Relaxed structures from a DFT study of atomic H adsorbed on Si(100)-(2×1), with one NH2 and one H on each dimer, and every NH2 on the same side of the row

They can include metastable forms and reference structures, such as a clean host or a free molecule. Learned potentials proposed many of the starting structures, and made any amorphous part.

A slab (H29N4Si56, net moment 1 μB), relaxed in r2SCAN+rVV10 with the first 32 atoms held:
89
Lattice="10.8715 0 0 0 10.8715 0 0 0 28" pbc="T T F"
H 0.806 0.806 5.006
H 6.239 0.804 5
H 1.912 1.912 5.006
H 7.35 1.914 5
H 3.524 3.524 5.006
H 8.957 3.522 5
H 4.63 4.63 5.006
H 10.068 4.632 5
H 0.804 6.239 5
H 6.242 6.242 5.006
H 7.348 7.348 5.006
H 1.914 7.35 5
H 3.522 8.957 5
H 8.959 8.959 5.006
H 4.632 10.068 5
H 10.066 10.066 5.006
Si 0 0 5.928
Si 5.436 0 5.928
Si 2.718 2.718 5.928
Si 8.154 2.718 5.928
Si 0 5.436 5.928
Si 5.436 5.436 5.928
Si 2.718 8.154 5.928
Si 8.154 8.154 5.928
Si 4.077 1.359 7.287
Si 9.513 1.359 7.287
Si 1.359 4.077 7.287
Si 6.795 4.077 7.287
Si 4.077 6.795 7.287
Si 9.513 6.795 7.287
Si 1.359 9.513 7.287
Si 6.795 9.513 7.287
Si 8.132 0.024 8.645
Si 5.469 2.691 8.637
Si 10.846 2.741 8.636
Si 8.167 5.419 8.637
Si 2.694 5.462 8.637
Si 0.014 8.145 8.641
Si 5.413 8.176 8.641
Si 2.743 10.842 8.632
Si 1.348 1.339 9.902
Si 4.088 4.08 9.903
Si 6.798 6.806 9.93
Si 9.506 9.52 9.941
Si 6.798 1.356 10.093
Si 9.497 4.074 10.071
Si 1.357 6.81 10.071
Si 4.083 9.518 10.082
Si 2.742 2.682 11.174
Si 5.437 5.435 11.231
Si 10.867 0.015 11.253
Si 8.145 8.164 11.257
Si 10.847 5.458 11.438
Si 8.16 2.713 11.49
Si 2.707 8.175 11.47
Si 5.454 10.854 11.491
Si 1.407 3.975 12.586
Si 4.002 1.415 12.702
Si 6.73 4.157 12.722
Si 4.164 6.767 12.703
Si 9.44 6.872 12.732
Si 1.283 9.597 12.736
Si 9.597 1.305 12.763
Si 6.877 9.441 12.774
Si 3.233 4.878 13.702
Si 2.216 0.523 13.934
Si 0.552 2.26 13.929
Si 4.929 3.209 13.897
Si 7.651 5.942 13.941
Si 10.368 8.66 13.942
Si 5.938 7.632 13.983
Si 8.68 10.386 13.989
H 2.6 0.167 15.343
H 5.216 2.905 15.342
H 8.029 5.551 15.345
H 10.769 8.258 15.339
N 2.505 5.222 15.474
H 1.92 6.056 15.452
N 8.407 0.031 15.645
N 0.363 2.954 15.567
H 10.431 3.574 15.62
N 5.382 7.864 15.642
H 1.897 4.419 15.734
H 7.821 0.849 15.754
H 4.734 8.634 15.77
H 3.228 5.372 16.175
H 0.223 2.246 16.282
H 6.112 7.947 16.338
H 8.095 10.192 16.294

A slab (H29N4Si56, net moment 1 μB), relaxed in r2SCAN+rVV10 with the first 32 atoms held:
89
Lattice="10.8715 0 0 0 10.8715 0 0 0 28" pbc="T T F"
H 0.806 0.806 5.006
H 6.239 0.804 5
H 1.912 1.912 5.006
H 7.35 1.914 5
H 3.524 3.524 5.006
H 8.957 3.522 5
H 4.63 4.63 5.006
H 10.068 4.632 5
H 0.804 6.239 5
H 6.242 6.242 5.006
H 7.348 7.348 5.006
H 1.914 7.35 5
H 3.522 8.957 5
H 8.959 8.959 5.006
H 4.632 10.068 5
H 10.066 10.066 5.006
Si 0 0 5.928
Si 5.436 0 5.928
Si 2.718 2.718 5.928
Si 8.154 2.718 5.928
Si 0 5.436 5.928
Si 5.436 5.436 5.928
Si 2.718 8.154 5.928
Si 8.154 8.154 5.928
Si 4.077 1.359 7.287
Si 9.513 1.359 7.287
Si 1.359 4.077 7.287
Si 6.795 4.077 7.287
Si 4.077 6.795 7.287
Si 9.513 6.795 7.287
Si 1.359 9.513 7.287
Si 6.795 9.513 7.287
Si 8.148 0.019 8.643
Si 5.446 2.703 8.643
Si 10.846 2.743 8.648
Si 2.701 5.441 8.643
Si 8.177 5.412 8.643
Si 0.019 8.143 8.641
Si 5.412 8.178 8.642
Si 2.737 10.852 8.646
Si 1.357 1.362 9.929
Si 6.793 6.793 9.915
Si 6.806 1.372 10.045
Si 4.058 4.056 9.957
Si 1.35 6.783 10.045
Si 9.537 9.531 9.95
Si 9.51 4.079 10.087
Si 4.074 9.515 10.078
Si 5.434 5.434 11.24
Si 8.165 8.148 11.227
Si 0.033 0.024 11.295
Si 2.689 2.688 11.298
Si 5.467 0.014 11.434
Si 2.712 8.116 11.438
Si 8.138 2.716 11.473
Si 0.005 5.448 11.468
Si 9.557 1.299 12.743
Si 4.062 1.415 12.727
Si 1.424 4.044 12.747
Si 6.722 4.159 12.734
Si 4.153 6.736 12.715
Si 9.438 6.865 12.726
Si 1.306 9.523 12.72
Si 6.874 9.45 12.684
Si 7.62 5.975 13.935
Si 5.94 7.697 13.937
Si 10.35 8.664 13.935
Si 2.667 0.047 13.976
Si 4.934 3.231 13.952
Si 3.244 4.962 13.973
Si 8.619 10.377 13.962
Si 0.027 2.695 14.074
H 0.9 1.829 14.949
N 9.828 3.721 14.958
H 3.342 10.237 15.128
H 10.724 8.281 15.336
H 5.304 2.868 15.356
H 8.978 3.366 15.368
H 10.154 4.541 15.446
H 7.915 5.683 15.371
N 8.02 10.818 15.531
N 2.988 5.469 15.622
N 5.669 8.218 15.586
H 5.012 8.985 15.68
H 2.448 6.312 15.771
H 7.421 10.127 15.971
H 8.675 0.316 16.207
H 5.39 7.482 16.224
H 2.721 4.768 16.299

A slab (H29N4Si56, net moment 1 μB), relaxed in r2SCAN+rVV10 with the first 32 atoms held:
89
Lattice="10.8715 0 0 0 10.8715 0 0 0 28" pbc="T T F"
H 0.806 0.806 5.006
H 6.239 0.804 5
H 1.912 1.912 5.006
H 7.35 1.914 5
H 3.524 3.524 5.006
H 8.957 3.522 5
H 4.63 4.63 5.006
H 10.068 4.632 5
H 0.804 6.239 5
H 6.242 6.242 5.006
H 7.348 7.348 5.006
H 1.914 7.35 5
H 3.522 8.957 5
H 8.959 8.959 5.006
H 4.632 10.068 5
H 10.066 10.066 5.006
Si 0 0 5.928
Si 5.436 0 5.928
Si 2.718 2.718 5.928
Si 8.154 2.718 5.928
Si 0 5.436 5.928
Si 5.436 5.436 5.928
Si 2.718 8.154 5.928
Si 8.154 8.154 5.928
Si 4.077 1.359 7.287
Si 9.513 1.359 7.287
Si 1.359 4.077 7.287
Si 6.795 4.077 7.287
Si 4.077 6.795 7.287
Si 9.513 6.795 7.287
Si 1.359 9.513 7.287
Si 6.795 9.513 7.287
Si 8.133 0.023 8.644
Si 5.468 2.697 8.64
Si 10.847 2.74 8.639
Si 8.164 5.417 8.639
Si 2.697 5.461 8.641
Si 0.021 8.142 8.641
Si 5.414 8.174 8.643
Si 2.742 10.838 8.633
Si 1.346 1.333 9.887
Si 4.093 4.087 9.901
Si 6.793 6.8 9.918
Si 9.513 9.52 9.918
Si 6.799 1.36 10.073
Si 9.495 4.073 10.056
Si 1.365 6.81 10.059
Si 4.078 9.511 10.068
Si 2.751 2.669 11.149
Si 10.866 0.009 11.24
Si 5.429 5.445 11.242
Si 8.163 8.15 11.217
Si 10.85 5.455 11.416
Si 8.157 2.715 11.477
Si 2.716 8.165 11.473
Si 5.449 10.857 11.459
Si 1.413 3.963 12.54
Si 9.589 1.297 12.745
Si 4.003 1.411 12.679
Si 6.732 4.16 12.71
Si 4.172 6.778 12.743
Si 9.449 6.872 12.702
Si 6.899 9.447 12.695
Si 1.28 9.59 12.715
Si 3.221 4.864 13.683
Si 2.215 0.516 13.904
Si 0.554 2.251 13.88
Si 4.927 3.205 13.875
Si 7.665 5.944 13.915
Si 10.361 8.661 13.919
Si 6.002 7.681 13.958
Si 8.663 10.377 13.957
H 2.592 0.176 15.319
H 5.204 2.897 15.32
H 8.045 5.561 15.32
H 10.757 8.258 15.314
N 2.42 5.13 15.437
H 1.861 5.983 15.437
N 0.363 2.95 15.522
H 10.403 3.532 15.587
H 1.767 4.327 15.62
N 5.755 8.191 15.619
N 8.289 10.845 15.601
H 7.834 0.873 15.695
H 5.088 8.937 15.774
H 7.751 10.156 16.115
H 0.275 2.243 16.246
H 3.095 5.199 16.195
H 5.631 7.473 16.319
